Relaxed crystal structures

Bi4TeSe5 (P2/m), relaxed in r2SCAN+rVV10:
{"group": "P2/m", "cell": {"a": 7.251, "b": 4.192, "c": 10.157, "beta": 103.61}, "sites": [["Te", "1a", 0, 0, 0], ["Se", "1e", 0.5, 0.5, 0], ["Bi", "2m", 0.4074, 0, 0.2006], ["Bi", "2n", 0.8987, 0.5, 0.2107], ["Se", "2m", 0.7865, 0, 0.3664], ["Se", "2n", 0.2877, 0.5, 0.3546]]}

Bi2Sb2TeSe5 (P2/m), relaxed in r2SCAN+rVV10:
{"group": "P2/m", "cell": {"a": 7.147, "b": 4.13, "c": 10.122, "beta": 103.16}, "sites": [["Te", "1a", 0, 0, 0], ["Se", "1e", 0.5, 0.5, 0], ["Bi", "2m", 0.4076, 0, 0.1989], ["Sb", "2n", 0.9021, 0.5, 0.2083], ["Se", "2m", 0.7958, 0, 0.3623], ["Se", "2n", 0.277, 0.5, 0.3546]]}

Bi4TeS5 (P2/m), relaxed in r2SCAN+rVV10:
{"group": "P2/m", "cell": {"a": 7.06, "b": 4.09, "c": 9.817, "beta": 103.41}, "sites": [["Te", "1a", 0, 0, 0], ["S", "1e", 0.5, 0.5, 0], ["Bi", "2m", 0.413, 0, 0.2024], ["Bi", "2n", 0.9027, 0.5, 0.2208], ["S", "2m", 0.7854, 0, 0.3665], ["S", "2n", 0.2885, 0.5, 0.3484]]}

Bi4TeSe4S (R-3m), relaxed in r2SCAN+rVV10:
{"group": "R-3m", "cell": {"a": 4.163, "c": 58.906}, "sites": [["Te", "3a", 0, 0, 0], ["S", "3b", 0, 0, 0.5], ["Bi", "6c", 0, 0, 0.2968], ["Bi", "6c", 0, 0, 0.1971], ["Se", "6c", 0, 0, 0.3959], ["Se", "6c", 0, 0, 0.11]]}

Bi4TeSe5 (R-3m), relaxed in r2SCAN+rVV10:
{"group": "R-3m", "cell": {"a": 4.184, "c": 59.679}, "sites": [["Te", "3a", 0, 0, 0], ["Se", "3b", 0, 0, 0.5], ["Bi", "6c", 0, 0, 0.3692], ["Bi", "6c", 0, 0, 0.1988], ["Se", "6c", 0, 0, 0.2719], ["Se", "6c", 0, 0, 0.1089]]}

Bi4TeSe5 (P-3m1), relaxed in r2SCAN+rVV10:
{"group": "P-3m1", "cell": {"a": 4.182, "c": 20.164}, "sites": [["Te", "1a", 0, 0, 0], ["Se", "1b", 0, 0, 0.5], ["Bi", "2d", "1/3", "2/3", 0.1062], ["Bi", "2d", "1/3", "2/3", 0.5951], ["Se", "2d", "1/3", "2/3", 0.8182], ["Se", "2d", "1/3", "2/3", 0.329]]}
